Relaxed structures from a DFT study of these cases:
- an O vacancy with added H near the interface of orthorhombic Hf0.5Zr0.5O2(100) on amorphous SiO2
- an O vacancy near the interface of orthorhombic Hf0.5Zr0.5O2(100) on amorphous SiO2

They can include metastable forms and reference structures, such as a clean host or a free molecule. Learned potentials proposed many of the starting structures, and made any amorphous part.

A periodic cell (HHf25O173Si37Zr25, charge +2, net moment 1 μB), relaxed in r2SCAN:
261
Lattice="11.3069 0 0 0.0483 11.343 0 0 0 25.8547" pbc="T T T"
O 9.669 7.999 -0.001
O 11.173 10.285 0.029
O 6.716 1.075 0.159
O 2.857 6.01 0.174
O 4.93 7.651 0.219
O 9.289 1.891 0.295
O 0.314 6.774 0.328
O 7.246 8.838 0.254
O 4.85 4.107 0.416
O 2.434 10.918 0.371
Zr 2.421 1.846 0.935
Zr 9.099 4.125 0.934
Hf 1.071 4.961 0.903
Hf 3.538 9.281 1.016
Zr 11.28 8.615 1.172
Zr 4.634 5.842 1.284
Zr 6.816 10.696 1.257
Hf 10.459 0.616 1.424
Hf 5.907 2.778 1.359
Hf 8.221 7.405 1.394
O 8.785 10.739 1.745
O 4.245 1.595 1.786
O 10.905 3.697 1.826
O 6.584 6.197 1.859
O 1.847 8.455 1.885
O 7.683 3.333 2.434
O 2.026 3.427 2.443
O 5.317 10.106 2.417
O 0.928 1.101 2.461
O 8.891 5.618 2.59
O 9.905 7.937 2.555
O 6.486 1.033 2.747
O 3.229 5.605 2.691
O 4.156 7.938 2.652
O 11.034 10.242 2.686
O 5.285 4.02 3.026
O 0.704 6.136 2.958
O 7.474 8.674 2.98
O 9.781 1.624 3.115
O 3.004 10.743 3.061
Zr 4.592 0.523 3.612
Zr 0.261 2.863 3.601
Zr 7.048 5.126 3.64
Zr 2.413 7.341 3.602
Zr 9.256 9.711 3.701
Hf 7.945 1.828 4.006
Hf 3.42 4.089 4.02
Hf 10.303 6.311 4.002
Hf 5.633 8.609 3.954
Hf 1.247 10.898 3.977
O 3.482 1.994 4.481
O 10.327 4.248 4.523
O 5.81 6.548 4.482
O 1.233 8.801 4.516
O 8.083 11.114 4.543
O 0.503 1.297 5.038
O 7.292 3.568 5.069
O 2.741 5.831 5.148
O 9.564 8.103 5.053
O 5.055 10.357 5.061
O 8.458 5.841 5.226
O 6.165 1.315 5.34
O 1.669 3.573 5.255
O 3.929 8.103 5.274
O 10.694 10.398 5.274
O 4.672 4.267 5.736
O 6.947 8.834 5.695
O 9.159 2.029 5.772
O 0.16 6.526 5.758
O 2.45 11.084 5.753
Zr 2.304 1.81 6.283
Zr 9.111 4.094 6.277
Zr 4.565 6.361 6.27
Zr 0.066 8.644 6.253
Zr 6.85 10.913 6.278
Hf 10.361 0.643 6.594
Hf 8.111 7.442 6.562
Hf 3.651 9.693 6.618
Hf 5.86 2.897 6.653
Hf 1.359 5.146 6.662
O 6.425 6.242 7.116
O 4.131 1.756 7.231
O 10.945 3.995 7.193
O 1.915 8.579 7.167
O 8.67 10.855 7.201
O 0.81 1.138 7.605
O 9.866 7.976 7.643
O 7.619 3.466 7.728
O 3.137 5.673 7.732
O 5.414 10.256 7.723
O 11.022 10.215 7.83
O 8.788 5.711 7.852
O 4.275 8.005 7.885
O 6.53 1.182 7.984
O 1.989 3.402 7.968
O 9.768 1.789 8.446
O 5.242 3.977 8.444
O 0.744 6.281 8.421
O 7.505 8.561 8.355
O 3.07 10.829 8.414
Zr 6.933 5.258 8.901
Zr 2.494 7.448 8.881
Zr 9.197 9.753 8.886
Zr 4.75 0.662 8.972
Zr 0.166 2.912 8.955
Hf 10.175 6.465 9.146
Hf 1.203 10.846 9.098
Hf 7.925 1.971 9.327
Hf 3.432 4.053 9.341
Hf 5.691 8.746 9.29
O 5.679 6.666 9.689
O 1.181 8.76 9.692
O 10.384 4.45 9.882
O 3.546 1.965 10.038
O 8.276 11.32 9.993
O 0.672 1.23 10.101
O 2.7 5.831 10.31
O 9.719 8.182 10.262
O 7.314 3.746 10.411
O 8.427 6.035 10.397
O 5.043 10.48 10.398
O 10.689 10.472 10.352
O 6.199 1.491 10.626
O 3.826 8.231 10.594
O 1.641 3.508 10.662
O 7.055 9.024 10.913
O 9.175 2.263 11.142
O 4.67 4.343 11.067
O 2.099 10.743 11.162
O 0.059 6.622 11.352
Zr 2.17 1.517 11.519
Zr 9.048 4.322 11.5
Zr 4.497 6.44 11.455
Zr 0.216 8.934 11.484
Hf 9.986 0.493 11.678
Zr 6.806 11.028 11.684
Hf 8.253 7.634 11.809
Hf 1.389 5.144 11.902
Hf 5.925 3.081 12.093
O 6.432 6.443 12.142
H 10.839 6.639 12.186
Hf 3.589 9.689 12.191
O 10.884 4.024 12.538
O 0.275 1.516 12.615
O 8.502 11.167 12.641
O 9.939 8.259 12.84
O 3.522 0.75 12.888
O 3.059 5.862 12.883
O 8.834 5.874 12.986
O 11 10.408 12.989
O 6.119 1.307 13.131
O 4.664 7.819 13.141
O 7.458 3.886 13.208
O 5.322 10.373 13.177
O 1.899 3.285 13.285
Si 0.264 2.889 13.447
O 4.493 3.329 13.538
O 7.347 8.352 13.509
Si 6.151 7.314 13.561
Si 4.873 0.503 13.805
O 0.855 5.838 13.805
O 2.638 9.688 13.925
Si 10.349 9.315 14.036
Si 7.848 5.217 14.143
Si 3.175 3.463 14.421
Si 2.32 6.095 14.392
O 6.523 6.096 14.602
O 0.344 8.642 14.71
O 11.024 2.687 14.896
Si 1.899 8.889 15.107
O 2.94 4.846 15.208
O 2.589 7.424 15.229
O 9.245 9.617 15.157
O 4.777 0.666 15.415
O 2.843 2.279 15.465
O 8.722 4.997 15.468
O 0.352 0.29 15.967
Si 11.034 1.751 16.224
Si 4.094 1.807 16.392
O 9.552 7.348 16.427
O 5.014 3.155 16.521
O 9.481 1.547 16.608
O 1.856 9.597 16.565
Si 9.425 5.765 16.732
Si 9.262 8.933 16.657
O 10.81 4.991 17.055
Si 0.616 10.489 17.122
O 0.521 2.602 17.341
O 7.465 3.075 17.273
O 10.55 9.633 17.371
O 7.849 9.148 17.455
Si 6.014 3.591 17.733
O 3.668 1.365 17.885
Si 8.65 2.164 17.853
Si 11.059 3.792 18.139
O 6.083 5.166 18.127
O 8.619 5.574 18.096
O 0.981 11.263 18.49
O 8.001 0.956 18.69
O 9.69 3.094 18.692
Si 7.103 8.915 18.92
O 5.542 2.752 19.026
Si 7.324 5.806 19.002
O 5.485 9.064 19.184
O 7.322 7.375 19.31
Si 4.252 1.836 19.352
O 0.639 4.307 19.354
O 1.254 6.889 19.685
O 7.822 9.958 19.925
Si 0.338 10.935 19.946
O 10.097 11.297 19.932
Si 8.462 0.074 19.964
O 4.734 0.529 20.139
O 0.519 9.355 20.106
O 3.281 2.645 20.382
O 7.458 5.036 20.406
Si 1.145 5.424 20.374
O 3.075 8.722 20.369
Si 1.544 8.222 20.569
Si 4.681 8.781 20.593
O 2.619 5.089 20.914
O 0.98 0.427 21.127
O 5.072 4.346 21.186
O 8.061 0.873 21.286
O 5.171 7.423 21.338
Si 3.56 3.897 21.414
Si 4.698 0.145 21.718
Si 6.574 4.594 21.683
O 0.17 5.511 21.67
O 5.043 9.913 21.7
O 1.113 7.914 22.108
O 7.212 3.235 22.254
O 3.269 0.431 22.362
Si 7.263 1.64 22.425
Si 1.693 0.646 22.544
O 5.781 1.01 22.547
O 6.487 5.749 22.824
Si 0.452 6.61 22.831
Si 5.454 6.999 22.878
O 3.375 3.665 23.017
O 1.389 2.123 23.141
O 4.078 6.662 23.654
O 10.398 6.788 23.68
O 6.165 8.197 23.739
O 1.233 10.918 23.667
O 8.102 1.397 23.795
O 1.593 6.175 23.882
Si 2.503 2.845 24.109
Si 2.813 6.924 24.656
O 3.304 1.734 24.96
O 2.637 8.458 25.157
Si 5.874 8.67 25.235
Si 1.13 11.108 25.249
Si 7.916 1.909 25.283
Si 10.173 6.452 25.26
O 1.862 3.583 25.467
O 10.664 4.794 25.503
O 7.42 3.411 25.647
O 5.198 10.097 25.624
O 0.586 1.233 25.784
O 8.627 5.908 25.819

A periodic cell (HHf25O173Si37Zr25, charge +1), relaxed in r2SCAN:
261
Lattice="11.3069 0 0 0.0483 11.343 0 0 0 25.8547" pbc="T T T"
O 9.677 7.987 0.001
O 11.179 10.271 0.029
O 6.723 1.063 0.161
O 2.865 6.003 0.162
O 4.935 7.647 0.222
O 9.299 1.878 0.285
O 0.331 6.771 0.316
O 7.254 8.832 0.251
O 4.864 4.103 0.407
O 2.439 10.914 0.37
Zr 2.421 1.837 0.945
Zr 9.107 4.115 0.939
Hf 1.083 4.964 0.931
Hf 3.547 9.29 1.046
Zr 11.29 8.604 1.178
Zr 4.64 5.835 1.286
Zr 6.828 10.686 1.267
Hf 10.463 0.607 1.429
Hf 5.909 2.77 1.359
Hf 8.226 7.394 1.395
O 8.795 10.731 1.74
O 4.25 1.585 1.778
O 10.912 3.682 1.823
O 6.59 6.19 1.855
O 1.857 8.439 1.88
O 7.689 3.317 2.43
O 2.029 3.41 2.442
O 5.321 10.083 2.408
O 0.936 1.087 2.457
O 8.895 5.606 2.585
O 9.912 7.923 2.555
O 6.486 1.018 2.748
O 3.218 5.584 2.67
O 4.161 7.918 2.658
O 11.04 10.231 2.683
O 0.705 6.119 2.938
O 5.291 4.016 3.013
O 7.484 8.668 2.969
O 3.011 10.722 3.032
O 9.787 1.613 3.11
Zr 4.598 0.504 3.616
Zr 0.264 2.852 3.61
Zr 7.059 5.113 3.646
Zr 2.422 7.325 3.612
Zr 9.268 9.696 3.712
Hf 7.95 1.814 4.014
Hf 3.431 4.077 4.018
Hf 10.309 6.299 4.007
Hf 5.647 8.589 3.959
Hf 1.257 10.883 3.976
O 3.495 1.982 4.465
O 10.333 4.239 4.517
O 5.822 6.529 4.473
O 1.246 8.793 4.501
O 8.095 11.1 4.531
O 0.511 1.282 5.03
O 5.066 10.336 5.042
O 7.298 3.557 5.066
O 2.757 5.813 5.13
O 9.575 8.091 5.056
O 1.68 3.556 5.24
O 8.471 5.83 5.228
O 6.183 1.295 5.344
O 3.945 8.082 5.271
O 10.711 10.384 5.269
O 4.688 4.25 5.726
O 0.186 6.52 5.725
O 6.966 8.811 5.681
O 2.473 11.076 5.728
O 9.168 2.021 5.762
Zr 2.313 1.799 6.282
Zr 9.114 4.088 6.295
Zr 4.581 6.345 6.282
Zr 0.079 8.631 6.262
Zr 6.861 10.886 6.287
Hf 10.362 0.632 6.597
Hf 8.133 7.43 6.588
Hf 3.656 9.677 6.617
Hf 5.872 2.879 6.659
Hf 1.372 5.137 6.655
O 6.441 6.232 7.118
O 1.93 8.557 7.141
O 4.143 1.749 7.208
O 10.954 3.982 7.175
O 8.679 10.843 7.185
O 0.817 1.134 7.595
O 9.898 7.962 7.648
O 7.633 3.445 7.731
O 3.154 5.653 7.704
O 5.412 10.238 7.686
O 11.033 10.22 7.824
O 1.997 3.389 7.945
O 8.805 5.699 7.866
O 4.281 7.984 7.884
O 6.536 1.165 7.997
O 7.514 8.565 8.336
O 9.764 1.775 8.436
O 5.261 3.962 8.434
O 0.763 6.269 8.363
O 3.067 10.822 8.389
Zr 0.169 2.898 8.945
Zr 6.965 5.234 8.911
Zr 2.496 7.437 8.889
Zr 9.223 9.746 8.901
Zr 4.753 0.638 8.97
Hf 1.204 10.848 9.113
Hf 10.225 6.465 9.198
Hf 3.45 4.024 9.319
Hf 5.711 8.717 9.291
Hf 7.931 1.941 9.358
O 1.2 8.789 9.647
O 5.699 6.62 9.7
O 10.377 4.413 9.881
O 3.532 1.962 10.001
O 8.304 11.301 10.002
O 0.643 1.228 10.104
O 9.622 8.176 10.241
O 2.744 5.793 10.256
O 5.105 10.457 10.314
O 7.311 3.72 10.429
O 8.434 5.999 10.422
O 10.721 10.411 10.372
O 1.611 3.543 10.627
O 3.885 8.189 10.561
O 6.195 1.46 10.655
O 7.034 8.974 10.945
O 4.661 4.297 11.07
O 0.096 6.636 11.075
O 2.18 10.798 11.139
O 9.188 2.244 11.16
Zr 4.489 6.39 11.449
Zr 2.175 1.544 11.514
Zr 9.049 4.308 11.515
Zr 0.247 8.779 11.481
Hf 9.986 0.441 11.671
Hf 1.269 5.242 11.747
Zr 6.748 10.971 11.718
Hf 8.271 7.596 11.834
Hf 5.919 3.051 12.127
O 6.422 6.397 12.156
Hf 3.399 9.529 12.175
O 0.273 1.534 12.605
O 10.898 4.08 12.561
O 8.483 11.123 12.626
O 2.925 5.843 12.849
O 9.941 8.217 12.881
O 3.478 0.999 12.957
O 8.815 5.846 13.028
O 11.015 10.387 12.978
O 5.185 10.383 13.129
O 6.079 1.283 13.17
O 7.469 3.839 13.238
O 4.619 7.715 13.188
O 1.888 3.356 13.298
Si 0.283 2.909 13.425
O 7.309 8.324 13.527
O 4.538 3.459 13.59
Si 6.132 7.263 13.57
Si 4.787 0.499 13.803
O 0.803 5.979 13.922
Si 10.348 9.323 14.017
O 2.672 9.85 14.035
Si 7.828 5.178 14.163
H 0.107 6.586 14.208
Si 3.173 3.525 14.401
Si 2.393 6.188 14.376
O 6.507 6.053 14.626
O 0.34 8.645 14.738
O 11.024 2.715 14.875
Si 1.901 8.979 15.121
O 9.243 9.621 15.149
O 2.918 4.918 15.2
O 2.605 7.506 15.227
O 4.722 0.673 15.426
O 2.84 2.37 15.483
O 8.709 4.984 15.499
O 0.327 0.306 15.963
Si 11.032 1.781 16.198
Si 4.078 1.84 16.387
O 9.549 7.347 16.421
O 5.03 3.165 16.542
O 9.48 1.593 16.593
Si 9.241 8.938 16.642
O 1.807 9.613 16.616
Si 9.401 5.767 16.752
O 10.802 5.015 17.066
Si 0.567 10.518 17.136
O 0.527 2.627 17.317
O 7.475 3.1 17.316
O 7.822 9.127 17.441
O 10.501 9.659 17.386
Si 6.014 3.597 17.759
O 3.645 1.406 17.888
Si 8.667 2.182 17.859
Si 11.074 3.804 18.135
O 8.616 5.592 18.126
O 6.075 5.173 18.16
O 0.905 11.323 18.494
O 8.038 0.952 18.679
O 9.713 3.101 18.704
Si 7.085 8.914 18.91
O 5.542 2.751 19.05
Si 7.316 5.814 19.029
O 5.467 9.057 19.176
O 0.664 4.316 19.344
O 7.314 7.384 19.332
Si 4.237 1.848 19.356
O 1.262 6.895 19.681
O 7.794 9.967 19.909
Si 8.445 0.074 19.972
Si 0.322 10.949 19.962
O 10.074 11.268 20.018
O 4.706 0.529 20.134
O 0.544 9.37 20.071
O 3.278 2.657 20.399
O 7.462 5.044 20.431
Si 1.157 5.432 20.374
O 3.078 8.721 20.39
Si 1.543 8.23 20.567
Si 4.685 8.783 20.598
O 2.628 5.103 20.921
O 0.98 0.436 21.133
O 5.074 4.355 21.206
O 8.01 0.887 21.271
O 5.184 7.43 21.342
Si 3.561 3.907 21.432
Si 4.686 0.151 21.715
Si 6.574 4.604 21.707
O 0.175 5.517 21.662
O 5.059 9.923 21.692
O 1.077 7.933 22.095
O 7.21 3.245 22.279
O 3.259 0.415 22.365
Si 7.242 1.648 22.435
O 5.754 1.033 22.546
Si 1.688 0.649 22.556
O 6.492 5.761 22.84
Si 0.448 6.616 22.828
Si 5.457 7.011 22.888
O 3.368 3.675 23.03
O 1.391 2.129 23.144
O 4.08 6.671 23.65
O 10.395 6.774 23.679
O 6.164 8.212 23.741
O 1.224 10.917 23.668
O 8.091 1.382 23.792
O 1.604 6.195 23.862
Si 2.502 2.846 24.124
Si 2.817 6.935 24.661
O 3.304 1.727 24.958
O 2.646 8.466 25.159
Si 5.874 8.671 25.245
Si 7.921 1.898 25.285
Si 10.182 6.441 25.265
Si 1.133 11.099 25.255
O 1.866 3.58 25.481
O 10.677 4.79 25.513
O 7.429 3.401 25.642
O 5.202 10.098 25.63
O 0.588 1.225 25.782
O 8.634 5.896 25.816

A periodic cell (HHf25O173Si37Zr25, charge +1), relaxed in r2SCAN:
261
Lattice="11.3069 0 0 0.0483 11.343 0 0 0 25.8547" pbc="T T T"
O 9.674 7.998 0
O 11.176 10.281 0.028
O 6.718 1.073 0.158
O 2.862 6.009 0.174
O 4.934 7.649 0.221
O 7.252 8.839 0.249
O 9.293 1.891 0.288
O 0.323 6.777 0.325
O 4.857 4.112 0.41
O 2.436 10.919 0.371
Zr 2.418 1.847 0.944
Zr 9.1 4.126 0.94
Hf 1.076 4.966 0.922
Hf 3.543 9.289 1.034
Zr 11.285 8.614 1.179
Zr 4.636 5.841 1.294
Zr 6.821 10.695 1.262
Hf 10.459 0.618 1.428
Hf 5.904 2.78 1.36
Hf 8.223 7.405 1.396
O 8.788 10.742 1.739
O 4.244 1.596 1.78
O 10.906 3.694 1.824
O 6.588 6.197 1.856
O 1.851 8.451 1.881
O 7.683 3.33 2.43
O 2.023 3.426 2.441
O 5.312 10.1 2.407
O 0.93 1.1 2.457
O 8.892 5.618 2.587
O 9.906 7.935 2.555
O 6.481 1.03 2.745
O 3.219 5.6 2.687
O 4.156 7.931 2.652
O 11.034 10.243 2.682
O 5.283 4.027 3.016
O 0.702 6.132 2.95
O 7.475 8.681 2.967
O 3.003 10.738 3.046
O 9.781 1.625 3.11
Zr 4.59 0.519 3.616
Zr 0.26 2.864 3.609
Zr 7.051 5.127 3.648
Zr 2.417 7.34 3.612
Zr 9.26 9.71 3.709
Hf 7.943 1.826 4.01
Hf 3.421 4.09 4.028
Hf 10.304 6.31 4.011
Hf 5.636 8.606 3.956
Hf 1.248 10.897 3.979
O 3.482 1.994 4.468
O 10.327 4.247 4.518
O 5.813 6.546 4.473
O 1.232 8.801 4.505
O 8.085 11.113 4.532
O 0.503 1.296 5.031
O 5.055 10.352 5.047
O 7.289 3.567 5.063
O 2.743 5.83 5.147
O 9.566 8.102 5.051
O 8.463 5.839 5.224
O 6.171 1.31 5.338
O 1.671 3.574 5.254
O 3.931 8.099 5.264
O 10.699 10.398 5.268
O 4.674 4.265 5.731
O 6.952 8.829 5.679
O 2.454 11.084 5.739
O 9.159 2.03 5.762
O 0.167 6.525 5.752
Zr 2.301 1.81 6.288
Zr 9.108 4.093 6.288
Zr 4.564 6.363 6.285
Zr 0.068 8.645 6.261
Zr 6.853 10.906 6.286
Hf 10.353 0.643 6.6
Hf 8.112 7.443 6.574
Hf 3.646 9.689 6.619
Hf 5.858 2.892 6.658
Hf 1.362 5.149 6.676
O 6.428 6.235 7.106
O 4.13 1.751 7.21
O 10.945 3.997 7.184
O 1.919 8.565 7.152
O 8.67 10.854 7.19
O 0.808 1.139 7.596
O 9.88 7.968 7.634
O 7.621 3.457 7.722
O 3.139 5.672 7.73
O 5.406 10.252 7.695
O 11.02 10.221 7.819
O 8.786 5.711 7.854
O 4.278 7.996 7.869
O 6.528 1.178 7.986
O 1.988 3.401 7.964
O 7.51 8.563 8.332
O 9.764 1.791 8.435
O 5.242 3.965 8.437
O 0.748 6.269 8.43
O 3.06 10.82 8.405
Zr 6.937 5.246 8.911
Zr 2.497 7.454 8.904
Zr 9.21 9.748 8.906
Zr 4.748 0.655 8.974
Zr 0.165 2.912 8.961
Hf 1.189 10.845 9.105
Hf 10.174 6.467 9.157
Hf 7.924 1.958 9.344
Hf 5.695 8.742 9.283
Hf 3.435 4.04 9.351
O 1.156 8.766 9.648
O 5.692 6.643 9.68
O 10.364 4.433 9.868
O 3.533 1.96 10.019
O 8.286 11.317 9.99
O 0.661 1.234 10.094
O 9.678 8.174 10.238
O 2.719 5.819 10.303
O 5.079 10.482 10.34
O 7.314 3.736 10.413
O 8.426 6.021 10.404
O 10.7 10.454 10.357
O 3.892 8.229 10.534
O 6.193 1.486 10.64
O 1.637 3.523 10.665
O 7.052 9.011 10.905
O 9.178 2.255 11.146
O 4.672 4.322 11.066
O 2.089 10.739 11.165
O 11.32 6.606 11.315
Zr 2.164 1.527 11.522
Zr 9.05 4.313 11.501
Zr 4.485 6.441 11.452
Zr 0.316 8.912 11.52
Hf 9.975 0.464 11.675
Zr 6.76 11.006 11.703
Hf 8.261 7.637 11.803
Hf 1.401 5.189 11.906
Hf 5.913 3.073 12.122
O 6.428 6.443 12.137
H 10.791 6.646 12.147
Hf 3.455 9.582 12.202
O 10.887 4.046 12.544
O 0.267 1.527 12.603
O 8.48 11.145 12.629
O 9.959 8.251 12.837
O 3.494 0.864 12.912
O 3.112 5.775 12.913
O 8.831 5.876 12.988
O 11.003 10.419 12.995
O 6.091 1.298 13.15
O 4.648 7.801 13.144
O 7.461 3.883 13.218
O 5.268 10.373 13.151
O 1.896 3.305 13.291
Si 0.268 2.899 13.435
Si 6.145 7.315 13.549
O 7.336 8.36 13.501
O 4.516 3.377 13.583
Si 4.826 0.487 13.8
O 0.875 5.896 13.787
Si 10.362 9.313 14.026
O 2.704 9.807 14.045
Si 7.844 5.222 14.139
Si 3.17 3.494 14.427
Si 2.344 6.117 14.385
O 6.525 6.104 14.601
O 0.365 8.673 14.718
O 11.03 2.687 14.888
Si 1.922 8.922 15.124
O 9.25 9.606 15.149
O 2.903 4.861 15.242
O 2.615 7.451 15.215
O 4.754 0.657 15.418
O 2.839 2.306 15.475
O 8.716 5.003 15.472
O 0.362 0.287 15.971
Si 11.047 1.752 16.212
Si 4.087 1.808 16.383
O 9.558 7.35 16.442
O 5.023 3.146 16.528
O 9.494 1.548 16.605
Si 9.257 8.936 16.648
O 1.835 9.57 16.618
Si 9.425 5.766 16.73
O 10.81 4.991 17.054
Si 0.603 10.488 17.132
O 0.529 2.605 17.334
O 7.476 3.072 17.282
O 7.836 9.143 17.444
O 10.523 9.652 17.384
Si 6.02 3.582 17.735
Si 8.664 2.16 17.85
O 3.665 1.374 17.886
Si 11.066 3.791 18.132
O 6.087 5.159 18.13
O 8.625 5.572 18.1
O 0.953 11.282 18.497
O 8.017 0.948 18.685
O 9.701 3.088 18.694
Si 7.097 8.911 18.908
O 5.55 2.747 19.034
Si 7.327 5.803 19
O 5.48 9.059 19.181
Si 4.253 1.837 19.349
O 7.317 7.373 19.305
O 0.641 4.308 19.352
O 1.254 6.889 19.686
O 7.812 9.954 19.917
Si 8.455 0.067 19.966
Si 0.332 10.939 19.955
O 10.087 11.283 19.972
O 4.729 0.528 20.138
O 0.529 9.36 20.101
O 3.286 2.647 20.385
O 7.462 5.04 20.409
Si 1.146 5.424 20.374
O 3.078 8.716 20.375
Si 1.544 8.222 20.569
Si 4.684 8.78 20.594
O 2.62 5.089 20.913
O 0.975 0.432 21.133
O 5.071 4.356 21.189
O 8.036 0.869 21.282
O 5.178 7.426 21.341
Si 3.561 3.899 21.418
Si 4.692 0.147 21.717
Si 6.575 4.599 21.684
O 0.174 5.511 21.671
O 5.045 9.915 21.698
O 1.105 7.918 22.105
O 7.207 3.236 22.252
O 3.264 0.427 22.359
Si 7.252 1.641 22.427
O 5.769 1.016 22.55
Si 1.69 0.65 22.55
O 6.493 5.752 22.825
Si 0.456 6.611 22.834
Si 5.457 7.001 22.883
O 3.374 3.666 23.019
O 1.389 2.129 23.142
O 4.083 6.66 23.654
O 10.401 6.785 23.682
O 6.166 8.201 23.74
O 1.231 10.921 23.669
O 8.097 1.398 23.792
O 1.603 6.182 23.876
Si 2.503 2.848 24.117
Si 2.82 6.929 24.663
O 3.302 1.733 24.959
O 2.647 8.462 25.155
Si 5.874 8.671 25.24
Si 7.917 1.909 25.284
Si 10.179 6.451 25.265
Si 1.132 11.107 25.254
O 1.864 3.587 25.473
O 10.67 4.797 25.51
O 7.423 3.412 25.643
O 5.2 10.098 25.622
O 0.586 1.233 25.781
O 8.631 5.907 25.817
